Relaxed crystal structures

Ba3B2N4 (P212121), relaxed in r2SCAN:
{"group": "P2_12_12_1", "cell": {"a": 4.261, "b": 11.063, "c": 14.795}, "sites": [["Ba", "4a", 0.0982, 0.1878, 0.386], ["Ba", "4a", 0.1488, 0.4628, 0.8296], ["Ba", "4a", 0.2263, 0.345, 0.093], ["B", "4a", 0.0952, 0.0002, 0.0209], ["B", "4a", 0.234, 0.1421, 0.7614], ["N", "4a", 0.0678, 0.3995, 0.4954], ["N", "4a", 0.0912, 0.2466, 0.7422], ["N", "4a", 0.148, 0.9662, 0.2839], ["N", "4a", 0.2142, 0.1112, 0.0367]]}

Sr3Ga2N4 (Pnna), relaxed in r2SCAN:
{"group": "Pnna", "cell": {"a": 5.943, "b": 10.257, "c": 9.535}, "sites": [["Sr", "4c", 0.25, 0, 0.0959], ["Sr", "8e", 0.1093, 0.1545, 0.4126], ["Ga", "4c", 0.25, 0, 0.7704], ["Ga", "4d", 0.6612, 0.25, 0.25], ["N", "8e", 0.0079, 0.0955, 0.6684], ["N", "8e", 0.1254, 0.6469, 0.6245]]}

Ba3Al2P4 (Pnma), relaxed in r2SCAN:
{"group": "Pnma", "cell": {"a": 7.305, "b": 11.6, "c": 11.645}, "sites": [["Ba", "4c", 0.097, 0.25, 0.2329], ["Ba", "8d", 0.077, 0.0785, 0.8605], ["Al", "8d", 0.0576, 0.1248, 0.5352], ["P", "4c", 0.3048, 0.25, 0.4716], ["P", "4c", 0.4094, 0.25, 0.8325], ["P", "8d", 0.1529, 0.5559, 0.6125]]}

Ba3Al2P4 (C2/c), relaxed in r2SCAN:
{"group": "C2/c", "cell": {"a": 13.65, "b": 10.508, "c": 7.045, "beta": 85.09}, "sites": [["Ba", "4e", 0, 0.1006, 0.25], ["Ba", "8f", 0.1291, 0.3703, 0.9267], ["Al", "8f", 0.2063, 0.1227, 0.5664], ["P", "8f", 0.1228, 0.3136, 0.4735], ["P", "8f", 0.1692, 0.0694, 0.8979]]}

Sr3In2P4 (Pnnm), relaxed in r2SCAN:
{"group": "Pnnm", "cell": {"a": 6.937, "b": 16.321, "c": 4.305}, "sites": [["Sr", "2a", 0, 0, 0], ["Sr", "4g", 0.2927, 0.1988, 0], ["In", "4g", 0.1321, 0.4151, 0], ["P", "4g", 0.2376, 0.5676, 0], ["P", "4g", 0.2489, 0.8345, 0]]}
